Relaxed structures from a DFT study of a regular O atom near the interface of amorphous HfO2 on amorphous InGaZnO4

They can include metastable forms and reference structures, such as a clean host or a free molecule. Learned potentials proposed many of the starting structures, and made any amorphous part.

A reaction's end (Ga20HHf40In20O160Zn20, charge +1), relaxed in r2SCAN:
261
Lattice="11 0 0 0 11 0 0 0 26.3517" pbc="T T T"
O 7.878 1.049 0.046
O 6.06 8.421 0.126
In 1.743 9.348 0.225
O 5.172 0.108 0.486
O 4.344 5.745 0.452
Ga 0.89 4.345 0.732
O 3.425 8.273 0.748
In 9.531 2.163 0.907
O 10.4 5.604 0.89
Zn 5.241 2.054 1.015
O 0.234 7.978 1.117
O 7.649 9.802 1.53
Zn 6.99 7.516 1.621
O 7.185 5.44 1.691
O 0.756 10.308 1.847
In 1.889 1.057 1.947
In 4.851 9.592 1.86
In 9.713 9.573 1.869
O 0.773 2.861 1.999
O 1.854 5.377 2.006
Zn 7.28 0.616 2.082
O 3.671 2.163 2.214
Ga 9.004 5.522 2.232
O 6.654 2.446 2.339
In 3.641 6.606 2.303
O 8.805 7.472 2.299
Ga 0.656 6.78 2.475
O 9.237 3.673 2.641
O 9.271 0.863 2.65
O 5.379 7.768 2.808
Zn 2.955 3.775 2.921
Zn 6.217 4.221 2.939
O 3.204 10.457 2.861
O 1.969 7.832 3.172
O 5.859 10.884 3.405
O 4.516 4.878 3.476
O 10.458 5.943 3.641
Ga 1.606 9.625 3.594
Zn 4.236 0.951 3.736
In 0.111 3.865 3.804
Zn 8.168 2.47 3.868
O 10.352 9.31 3.93
O 1.226 0.639 4.106
O 7.671 6.012 4.537
In 9.144 7.617 4.526
In 10.197 0.394 4.612
O 1.999 4.019 4.604
In 5.811 7.223 4.791
O 3.689 6.831 4.933
Ga 6.849 10.406 4.854
O 6.771 3.3 5.017
O 7.321 8.683 4.986
O 8.174 0.71 5.233
O 10.19 2.658 5.201
O 3.741 1.757 5.404
O 2.071 9.453 5.449
In 3.66 4.817 5.57
Ga 7.272 4.83 5.896
In 2.027 0.64 6.105
Zn 5.432 2.183 6.074
Ga 3.002 8.018 6.116
O 5.974 0.105 6.332
O 5.646 5.62 6.329
O 9.929 7.535 6.481
O 10.966 10.759 6.506
O 4.77 8.475 6.702
Zn 0.401 8.815 6.786
Ga 10.635 3.074 6.95
Ga 7.741 0.995 7.096
O 0.082 4.785 7.431
O 8.347 4.906 7.393
O 1.836 7.441 7.397
Ga 4.88 10.147 7.473
O 1.002 1.942 7.611
O 3.288 4.503 7.589
Ga 9.77 6.115 7.592
O 6.469 2.271 7.7
Zn 5.55 6.971 7.745
O 3.147 10.733 7.713
O 9.196 2.181 7.771
Zn 1.749 5.622 8.1
O 8.46 10.606 8.069
In 10.401 0.407 8.451
O 7.2 7.273 8.69
O 0.596 9.546 8.838
In 7.802 3.481 8.927
O 5.75 10.415 9.046
Zn 2.025 2.282 9.172
Ga 4.201 4.532 9.274
O 4.512 6.441 9.271
O 10.26 6.691 9.334
In 7.564 9.196 9.259
Ga 2.379 10.001 9.259
Zn 5.501 1.395 9.44
O 3.936 2.674 9.555
O 6.099 4.476 10.02
O 3.646 8.903 9.994
O 2.398 5.398 10.115
Ga 10.898 8.348 10.079
O 2.155 0.47 10.29
O 7.178 1.962 10.271
O 10.093 0.941 10.418
Ga 3.152 7.144 10.545
O 9.031 3.976 10.578
In 6.332 6.595 10.559
O 9.273 9.049 10.607
Ga 9.636 5.701 10.778
O 1.34 2.754 10.956
O 1.395 7.908 11.077
O 6.491 8.775 11.095
Ga 4.92 9.843 11.098
O 5.071 0.67 11.313
In 8.304 0.643 11.354
Zn 0.65 0.613 11.564
In 3.395 1.832 11.577
Ga 1.705 4.41 11.639
O 8.183 6.434 11.621
Zn 6.749 3.33 11.7
O 0 5.218 11.91
O 4.546 6.748 11.888
O 3.498 3.914 12.138
In 9.86 3.224 12.432
In 8.571 8.442 12.549
O 0.291 9.956 12.569
O 4.218 9.409 12.773
O 7.923 2.163 12.882
Ga 4.462 5.223 12.884
Ga 1.055 8.328 12.963
O 8.091 10.503 13.031
O 6.189 4.524 13.146
O 10.77 1.556 13.203
O 2.648 1.007 13.33
O 2.01 6.691 13.449
O 10.387 7.485 13.356
Zn 5.503 8.232 13.462
O 1.179 3.917 13.586
Zn 7.762 5.791 13.702
O 7.206 7.618 13.842
Zn 10.252 10.713 13.94
O 9.38 4.596 13.98
Hf 0.218 5.722 14.116
Zn 3.277 10.311 14.147
Hf 1.426 2.119 14.451
Hf 7.426 0.968 14.617
O 4.252 5.505 14.716
O 1.847 8.851 14.746
O 5.659 2.248 15.047
Hf 2.984 7.121 15.265
O 4.702 8.205 15.309
Hf 5.675 4.228 15.373
O 8.972 10.881 15.397
O 0.674 0.316 15.528
O 8.433 2.359 15.711
O 7.334 5.218 15.685
O 6.096 10.829 15.723
O 2.88 2.614 15.833
O 1.644 5.639 15.832
O 0.095 2.8 15.922
O 10.193 6.024 15.9
O 3.371 10.717 16.057
Hf 9.189 4.27 16.18
Hf 4.519 1.266 16.499
Hf 10.008 1.161 16.567
Hf 1.305 9.73 16.704
Hf 5.811 9.045 16.756
O 7.491 8.053 16.92
O 2.391 7.844 17.138
O 10.791 8.27 17.13
O 5.38 4.248 17.312
Hf 0.589 6.417 17.431
Hf 1.759 3.369 17.45
O 10.877 4.345 17.638
O 10.451 10.61 17.842
O 5.064 7.388 17.895
O 5.838 1.447 18.035
O 8.303 4.625 17.951
Hf 6.742 6.105 18.096
Hf 9.02 8.765 18.12
O 3.46 2.276 18.248
O 9.321 2.008 18.289
O 2.246 10.266 18.34
O 5.092 9.893 18.541
O 1.014 1.993 18.637
O 2.104 5.148 18.55
O 7.942 10.409 18.571
Hf 3.539 8.467 19.002
Hf 5.223 3.191 19.116
O 8.086 7.184 19.177
Hf 9.815 3.808 19.294
O 10.575 6.114 19.305
Hf 9.623 0.464 19.623
Hf 2.525 0.867 19.64
O 5.819 5.272 19.662
O 1.649 7.774 19.69
Hf 6.278 0.226 19.753
O 9.94 8.855 19.982
O 6.83 2.503 20.172
O 4.537 1.265 20.37
Hf 1.371 5.76 20.365
O 8.601 4.799 20.523
O 0.455 0.173 20.594
O 2.948 9.947 20.603
O 4.117 3.819 20.733
O 0.414 4.028 20.724
O 4.261 7.579 20.669
O 9.643 2.237 20.771
O 8.086 0.163 20.929
Hf 9.247 6.709 20.866
Hf 0.743 9.123 21.021
O 2.247 1.984 21.376
Hf 4.669 5.638 21.474
O 5.953 9.917 21.467
Hf 7.563 3.523 21.736
O 0.147 7.005 21.749
Hf 0.357 2.232 21.87
O 7.913 7.79 21.906
O 2.563 5.941 21.96
Hf 4.059 9.342 22.214
Hf 4.107 2.334 22.306
O 6.491 5.218 22.275
Hf 7.914 9.772 22.381
O 2.04 8.7 22.592
O 10.065 9.543 22.555
O 3.994 0.251 22.857
O 6.15 2.431 22.869
O 8.962 5.558 22.863
O 4.152 4.289 23.165
O 5.138 7.615 23.182
O 8.713 2.856 23.278
Hf 1.526 6.955 23.428
H 5.842 8.293 23.445
O 0.607 0.807 23.452
O 0.405 3.384 23.523
Hf 7.339 6.621 23.587
O 8.494 0.068 24.009
O 7.19 8.735 24.098
O 3.264 2.144 24.296
Hf 9.715 4.383 24.37
Hf 10.397 10.407 24.373
O 6.104 0.3 24.572
Hf 7.29 1.994 24.583
O 0.109 6.013 24.595
O 2.991 6.345 24.639
O 3.854 9.3 24.61
Hf 4.113 0.259 24.917
O 5.873 5.865 24.884
O 0.617 8.631 24.887
Hf 1.2 2.053 25.012
Hf 3.991 4.362 25.138
O 8.519 6.321 25.268
Hf 4.531 7.422 25.458
O 8.227 3.604 25.617
O 5.559 3.086 25.728
Hf 7.276 10.03 25.796
O 10.773 0.788 25.908
O 10.75 3.326 25.945
Hf 10.183 7.272 25.876
O 9.282 9.22 25.877
O 2.254 3.72 25.985
O 2.369 0.44 26.141
Zn 6.826 4.816 26.257

A reaction's end (Ga20HHf40In20O160Zn20, charge +1), relaxed in r2SCAN:
261
Lattice="11 0 0 0 11 0 0 0 26.3517" pbc="T T T"
O 7.939 1.111 0.059
O 6.08 8.414 0.127
In 1.708 9.305 0.269
O 5.244 0.071 0.489
O 4.351 5.703 0.462
Ga 0.837 4.329 0.703
O 3.438 8.268 0.668
O 10.337 5.58 0.843
Zn 5.251 2.017 1.018
In 9.634 2.091 0.973
O 0.173 7.959 1.133
Zn 6.953 7.445 1.585
O 7.662 9.85 1.574
O 7.171 5.4 1.704
In 4.851 9.559 1.842
In 1.895 1.028 1.922
In 9.701 9.52 1.902
O 0.739 10.291 1.872
O 0.718 2.807 1.964
O 1.808 5.347 1.988
Zn 7.288 0.634 2.172
O 3.657 2.146 2.198
Ga 8.991 5.507 2.227
In 3.629 6.583 2.25
O 8.754 7.457 2.311
O 6.621 2.425 2.381
Ga 0.649 6.772 2.481
O 9.28 0.85 2.703
O 9.231 3.661 2.652
O 5.356 7.737 2.796
O 3.205 10.441 2.836
Zn 2.964 3.766 2.905
Zn 6.213 4.2 2.985
O 1.989 7.829 3.115
O 5.84 10.847 3.429
O 4.503 4.874 3.483
O 10.447 5.934 3.629
Ga 1.622 9.616 3.599
Zn 4.233 0.936 3.73
In 0.106 3.848 3.791
Zn 8.2 2.475 3.923
O 10.339 9.272 3.953
O 1.228 0.62 4.109
O 7.649 5.986 4.538
In 9.111 7.591 4.537
In 10.198 0.36 4.631
O 1.99 3.993 4.579
In 5.778 7.197 4.78
Ga 6.833 10.38 4.878
O 6.766 3.29 5.029
O 3.657 6.817 4.952
O 7.291 8.653 5.006
O 10.173 2.651 5.197
O 8.168 0.681 5.25
O 3.737 1.75 5.396
O 2.071 9.434 5.445
In 3.636 4.803 5.572
Ga 7.255 4.823 5.912
In 2.026 0.631 6.107
Zn 5.423 2.167 6.082
Ga 2.993 8.007 6.142
O 5.963 0.095 6.349
O 5.627 5.607 6.332
O 9.915 7.521 6.483
O 10.969 10.744 6.517
O 4.758 8.465 6.714
Zn 0.385 8.8 6.795
Ga 10.623 3.067 6.949
Ga 7.731 0.982 7.108
O 0.071 4.779 7.428
O 8.338 4.898 7.4
O 1.817 7.439 7.416
Ga 4.869 10.134 7.488
O 0.994 1.938 7.605
O 3.267 4.493 7.589
Ga 9.758 6.107 7.601
O 6.463 2.264 7.704
Zn 5.552 6.964 7.745
O 3.136 10.722 7.714
O 9.189 2.172 7.772
Zn 1.733 5.616 8.114
O 8.457 10.597 8.081
In 10.396 0.404 8.459
O 7.199 7.263 8.692
O 0.585 9.545 8.845
In 7.795 3.475 8.933
O 5.747 10.41 9.055
Zn 2.019 2.28 9.166
Ga 4.194 4.528 9.272
O 4.505 6.434 9.266
O 10.256 6.688 9.336
In 7.559 9.185 9.266
Ga 2.368 9.994 9.265
Zn 5.495 1.39 9.442
O 3.93 2.668 9.548
O 6.092 4.47 10.016
O 3.643 8.9 9.99
O 2.39 5.396 10.111
Ga 10.891 8.346 10.086
O 2.149 0.47 10.287
O 7.17 1.958 10.274
O 10.085 0.948 10.423
Ga 3.149 7.141 10.544
O 9.033 3.974 10.573
In 6.325 6.586 10.562
O 9.266 9.045 10.613
Ga 9.632 5.699 10.783
O 1.337 2.753 10.95
O 1.395 7.911 11.072
O 6.482 8.765 11.096
Ga 4.915 9.84 11.098
O 5.064 0.667 11.314
In 8.296 0.638 11.355
Zn 0.647 0.623 11.564
In 3.391 1.832 11.573
Ga 1.703 4.408 11.638
O 8.178 6.43 11.624
Zn 6.732 3.321 11.703
O 0.001 5.218 11.906
O 4.54 6.744 11.883
O 3.499 3.914 12.125
In 9.854 3.222 12.427
In 8.569 8.442 12.557
O 0.286 9.959 12.558
O 4.212 9.406 12.772
O 7.92 2.162 12.879
Ga 4.456 5.222 12.886
Ga 1.058 8.335 12.959
O 8.068 10.5 13.027
O 6.178 4.52 13.14
O 10.776 1.565 13.204
O 2.651 1.013 13.329
O 10.39 7.489 13.347
O 2.015 6.7 13.441
Zn 5.505 8.238 13.463
O 1.194 3.925 13.584
Zn 7.754 5.782 13.687
O 7.204 7.616 13.845
Zn 10.263 10.717 13.939
O 9.392 4.598 13.969
Hf 0.223 5.728 14.11
Zn 3.279 10.317 14.147
Hf 1.436 2.131 14.452
Hf 7.42 0.972 14.614
O 4.253 5.514 14.715
O 1.842 8.859 14.74
O 5.655 2.257 15.062
Hf 2.986 7.136 15.258
O 4.707 8.215 15.309
Hf 5.669 4.237 15.389
O 8.969 10.883 15.382
O 0.673 0.321 15.511
O 7.344 5.2 15.646
O 8.436 2.364 15.698
O 6.092 10.834 15.723
O 2.886 2.619 15.843
O 1.648 5.659 15.824
O 0.105 2.804 15.923
O 10.197 6.032 15.891
O 3.356 10.725 16.056
Hf 9.185 4.282 16.167
Hf 10.006 1.17 16.544
Hf 4.519 1.264 16.511
Hf 1.307 9.745 16.701
Hf 5.832 9.042 16.755
O 7.509 8.049 16.942
O 2.392 7.861 17.133
O 10.793 8.276 17.137
O 5.398 4.288 17.334
Hf 0.593 6.424 17.424
Hf 1.764 3.365 17.465
O 10.889 4.36 17.628
O 10.476 10.626 17.822
O 8.31 4.658 17.934
O 5.07 7.412 17.896
O 5.844 1.469 18.033
Hf 6.733 6.122 18.143
Hf 9.034 8.767 18.144
O 9.335 2.023 18.267
O 3.467 2.286 18.263
O 2.249 10.278 18.344
O 2.11 5.152 18.549
O 5.105 9.92 18.522
O 7.967 10.427 18.564
O 1.018 2.004 18.667
Hf 3.529 8.503 18.983
Hf 5.216 3.221 19.14
O 8.084 7.214 19.228
Hf 9.828 3.824 19.275
O 10.578 6.128 19.308
Hf 9.673 0.478 19.597
Hf 6.297 0.254 19.726
Hf 2.544 0.861 19.671
O 5.809 5.313 19.691
O 1.653 7.782 19.688
O 9.962 8.908 19.993
O 6.842 2.497 20.153
O 4.552 1.262 20.372
Hf 1.384 5.772 20.361
O 8.596 4.799 20.492
O 0.486 0.187 20.602
O 4.252 7.608 20.642
O 2.97 9.933 20.612
O 9.659 2.255 20.742
O 0.413 4.05 20.731
O 4.153 3.815 20.776
O 8.128 0.196 20.913
Hf 9.256 6.694 20.889
Hf 0.789 9.133 21.036
O 2.26 1.992 21.395
O 6.015 9.913 21.456
Hf 4.676 5.704 21.558
Hf 7.621 3.479 21.716
O 0.154 7.018 21.752
Hf 0.364 2.247 21.868
O 2.558 5.932 21.97
O 7.977 7.821 21.976
Hf 4.17 9.215 22.199
Hf 4.133 2.324 22.306
O 6.512 5.13 22.261
Hf 7.986 9.824 22.333
O 2.081 8.685 22.614
O 10.103 9.564 22.562
O 4.025 0.215 22.838
O 8.933 5.519 22.826
O 6.193 2.421 22.864
O 5.146 7.348 23.049
O 8.799 2.78 23.238
O 4.147 4.269 23.198
Hf 1.529 6.947 23.432
O 0.594 0.813 23.452
O 0.453 3.392 23.523
Hf 7.218 6.594 23.516
O 8.502 0.049 24.014
H 6.098 8.936 23.957
O 7.054 8.832 24.105
O 3.277 2.115 24.309
Hf 9.716 4.383 24.314
Hf 10.412 10.4 24.391
O 4.115 9.235 24.464
O 6.129 0.346 24.604
Hf 7.335 2.018 24.561
O 0.082 6.012 24.579
O 2.955 6.332 24.688
Hf 4.142 0.228 24.863
O 5.857 5.805 24.905
O 0.604 8.627 24.9
Hf 1.211 2.039 24.997
Hf 3.979 4.316 25.159
O 8.455 6.461 25.187
Hf 4.565 7.368 25.381
O 8.159 3.709 25.466
O 5.548 3.066 25.755
Hf 10.134 7.263 25.847
O 10.837 0.75 25.94
O 10.701 3.289 25.919
O 9.248 9.233 25.87
Hf 7.284 10.121 25.892
O 2.224 3.689 25.996
O 2.416 0.344 26.113
Zn 6.768 4.771 26.291

A reaction's end (Ga20HHf40In20O160Zn20, charge +1), relaxed in r2SCAN:
261
Lattice="11 0 0 0 11 0 0 0 26.3517" pbc="T T T"
O 7.882 1.007 0.067
O 6.079 8.327 0.075
In 1.735 9.308 0.235
O 5.205 0.013 0.448
O 4.287 5.703 0.387
O 3.441 8.229 0.648
Ga 0.899 4.319 0.734
In 9.536 2.16 0.894
O 10.387 5.583 0.915
Zn 5.279 1.933 1.048
O 0.244 7.949 1.107
O 7.609 9.732 1.539
Zn 7.017 7.537 1.64
O 7.196 5.431 1.724
In 4.834 9.547 1.843
O 0.756 10.286 1.839
In 1.886 1.031 1.918
In 9.707 9.577 1.862
O 0.76 2.828 1.996
O 1.851 5.345 2.008
Zn 7.306 0.565 2.093
O 3.678 2.121 2.2
In 3.638 6.577 2.232
Ga 9.009 5.502 2.285
O 8.835 7.458 2.303
O 6.662 2.396 2.375
Ga 0.655 6.754 2.471
O 9.291 0.8 2.618
O 9.235 3.64 2.662
O 5.367 7.733 2.778
O 3.198 10.424 2.835
Zn 2.973 3.737 2.92
Zn 6.203 4.185 2.91
O 1.988 7.816 3.127
O 4.514 4.873 3.447
O 5.846 10.849 3.396
Ga 1.598 9.6 3.586
Zn 4.221 0.906 3.738
O 10.472 5.92 3.66
In 0.125 3.836 3.804
Zn 8.149 2.46 3.887
O 10.37 9.293 3.926
O 1.232 0.623 4.093
O 7.688 6.005 4.532
In 9.152 7.614 4.533
In 10.201 0.383 4.6
O 2.016 3.985 4.599
In 5.805 7.208 4.769
Ga 6.842 10.395 4.849
O 3.686 6.827 4.933
O 6.755 3.301 5.025
O 7.316 8.671 4.965
O 8.17 0.708 5.213
O 10.199 2.638 5.204
O 3.74 1.724 5.399
O 2.067 9.435 5.438
In 3.659 4.821 5.562
Ga 7.273 4.831 5.894
In 2.018 0.627 6.1
Zn 5.42 2.179 6.076
Ga 3.007 8.013 6.121
O 5.979 0.1 6.329
O 5.648 5.626 6.317
O 9.929 7.533 6.486
O 10.964 10.752 6.498
O 4.771 8.477 6.698
Zn 0.404 8.809 6.787
Ga 10.634 3.066 6.953
Ga 7.735 0.994 7.088
O 0.081 4.78 7.428
O 8.344 4.906 7.394
O 1.837 7.437 7.4
Ga 4.878 10.148 7.472
O 0.998 1.933 7.614
O 3.291 4.504 7.583
Ga 9.769 6.11 7.594
O 6.463 2.268 7.698
Zn 5.551 6.973 7.74
O 3.141 10.724 7.708
O 9.188 2.179 7.766
Zn 1.748 5.618 8.101
O 8.457 10.6 8.053
In 10.395 0.401 8.446
O 7.196 7.279 8.691
O 0.594 9.546 8.835
In 7.797 3.481 8.927
O 5.747 10.422 9.043
Zn 2.021 2.28 9.174
Ga 4.199 4.537 9.274
O 4.507 6.445 9.266
O 10.259 6.689 9.334
In 7.559 9.203 9.26
Ga 2.375 10.004 9.262
Zn 5.495 1.399 9.442
O 3.932 2.679 9.556
O 6.095 4.483 10.02
O 3.644 8.908 9.996
O 2.393 5.402 10.114
Ga 10.894 8.349 10.077
O 2.152 0.474 10.291
O 7.17 1.97 10.274
O 10.086 0.942 10.41
Ga 3.147 7.148 10.544
O 9.021 3.982 10.584
In 6.326 6.604 10.559
O 9.269 9.05 10.603
Ga 9.627 5.706 10.782
O 1.341 2.759 10.958
O 1.391 7.917 11.076
O 6.485 8.784 11.095
Ga 4.912 9.849 11.104
O 5.062 0.675 11.313
In 8.301 0.66 11.358
Zn 0.642 0.628 11.562
In 3.39 1.842 11.582
Ga 1.699 4.417 11.644
O 8.177 6.443 11.623
Zn 6.745 3.349 11.701
O 10.993 5.225 11.913
O 4.539 6.754 11.885
O 3.492 3.925 12.144
In 9.849 3.244 12.447
In 8.567 8.454 12.548
O 0.279 9.969 12.566
O 4.211 9.42 12.779
O 7.914 2.179 12.886
Ga 4.457 5.235 12.891
Ga 1.048 8.344 12.963
O 8.083 10.516 13.03
O 10.765 1.573 13.201
O 6.184 4.538 13.156
O 2.644 1.024 13.338
O 10.381 7.497 13.357
O 2.003 6.708 13.452
Zn 5.501 8.25 13.47
O 1.173 3.932 13.595
Zn 7.753 5.804 13.711
O 7.202 7.633 13.843
Zn 10.242 10.731 13.939
O 9.373 4.616 13.989
Hf 0.214 5.739 14.124
Zn 3.275 10.329 14.157
Hf 1.421 2.134 14.46
Hf 7.413 0.992 14.621
O 4.247 5.527 14.721
O 1.839 8.872 14.743
O 5.646 2.275 15.066
Hf 2.978 7.147 15.266
O 4.697 8.23 15.312
Hf 5.666 4.252 15.395
O 8.956 10.902 15.394
O 0.659 0.336 15.521
O 8.42 2.381 15.716
O 7.329 5.238 15.699
O 6.08 10.855 15.723
O 2.87 2.625 15.849
O 1.639 5.667 15.838
O 0.085 2.818 15.931
O 10.189 6.038 15.911
O 3.347 10.741 16.069
Hf 9.182 4.29 16.194
Hf 4.514 1.282 16.518
Hf 9.992 1.179 16.567
Hf 1.295 9.756 16.701
Hf 5.817 9.064 16.758
O 7.495 8.072 16.913
O 2.388 7.873 17.138
O 10.789 8.284 17.125
O 5.375 4.289 17.334
Hf 0.587 6.437 17.438
Hf 1.753 3.376 17.468
O 10.876 4.364 17.654
O 10.451 10.627 17.825
O 5.071 7.425 17.899
O 5.832 1.49 18.046
O 8.302 4.633 17.968
Hf 6.73 6.124 18.102
Hf 9.021 8.787 18.112
O 9.314 2.008 18.297
O 3.457 2.305 18.273
O 2.219 10.282 18.355
O 5.081 9.941 18.518
O 2.111 5.159 18.561
O 7.932 10.428 18.559
O 1.014 2.01 18.658
Hf 3.526 8.522 18.991
Hf 5.201 3.235 19.152
O 8.105 7.197 19.169
Hf 9.813 3.801 19.3
O 10.583 6.142 19.324
Hf 9.627 0.452 19.633
Hf 6.284 0.26 19.744
Hf 2.543 0.872 19.669
O 5.813 5.324 19.676
O 1.649 7.786 19.688
O 9.951 8.953 19.961
O 6.822 2.516 20.171
O 4.542 1.291 20.386
Hf 1.38 5.77 20.362
O 8.613 4.792 20.546
O 0.483 0.21 20.6
O 4.264 7.624 20.648
O 2.985 9.945 20.603
O 0.413 4.048 20.736
O 9.656 2.231 20.769
O 4.16 3.852 20.819
O 8.08 0.18 20.931
Hf 9.219 6.703 20.872
Hf 0.774 9.177 20.983
O 2.258 2.007 21.389
Hf 4.691 5.753 21.534
O 5.964 9.918 21.45
Hf 7.536 3.526 21.741
O 0.116 7.047 21.744
O 7.873 7.816 21.849
Hf 0.362 2.243 21.866
O 2.526 6.009 21.986
Hf 4.165 9.223 22.238
Hf 4.112 2.331 22.322
O 6.499 5.198 22.265
Hf 7.886 9.771 22.388
O 2.018 8.767 22.586
O 10.062 9.55 22.56
O 4.011 0.215 22.837
O 6.138 2.438 22.9
O 8.943 5.634 22.888
O 5.082 7.348 23.102
O 8.706 2.878 23.27
O 4.096 4.337 23.274
O 0.603 0.815 23.446
Hf 1.353 7.079 23.379
O 0.408 3.395 23.524
Hf 7.24 6.702 23.551
H 3.238 5.724 23.759
O 8.513 0.106 24.013
O 7.275 8.737 24.113
O 3.292 2.108 24.309
Hf 9.705 4.389 24.344
Hf 10.392 10.419 24.364
O 6.124 0.263 24.544
O 2.918 6.269 24.537
O 3.95 9.223 24.502
Hf 7.31 1.958 24.589
O 0.061 6.036 24.611
Hf 4.128 0.205 24.86
O 5.89 5.771 24.901
O 0.604 8.605 24.876
Hf 1.21 2.051 25.006
Hf 4.111 4.191 25.263
O 8.452 6.318 25.309
Hf 4.615 7.389 25.349
O 8.264 3.56 25.639
O 5.602 2.921 25.748
Hf 7.266 9.997 25.79
O 10.794 0.806 25.913
O 10.77 3.343 25.93
Hf 10.129 7.257 25.909
O 9.307 9.244 25.919
O 2.298 3.644 26.042
O 2.387 0.364 26.103
Zn 7.043 4.949 26.232
